Relaxed surfaces of Cu4SeTe3 (Pmm2)

Miller indices refer to the conventional cell with roughly a = 7.6 Å, b = 3.8 Å, c = 6.2 Å. A slab's termination, or an adsorbate's site, needn't be the most stable one. Unless it was free, the lattice is the bulk crystal's, which may come from another functional.

A (001) slab (12 Cu, 3 Se and 9 Te atoms), relaxed in r2SCAN with the first 8 atoms held:
24
Lattice="3.7972 0 0 0 7.633 0 0 0 30.2118" pbc="T T F"
Te 1.899 3.816 13.367
Se 1.899 0 13.56
Cu 0 0 15.032
Cu 1.899 1.881 15.074
Cu 0 3.816 15.135
Cu 1.899 5.752 15.074
Te 0 1.876 16.845
Te 0 5.757 16.845
Te 1.899 3.816 7.113
Se 1.899 0 7.357
Cu 0 0 8.822
Cu 1.899 1.904 8.849
Cu 1.899 5.729 8.849
Cu 0 3.816 8.899
Te 0 1.869 10.638
Te 0 5.764 10.638
Te 1.899 3.816 19.598
Se 1.899 0 19.785
Cu 0 0 21.282
Cu 1.899 1.871 21.314
Cu 1.899 5.762 21.314
Cu 0 3.816 21.363
Te 0 1.892 23.091
Te 0 5.741 23.091
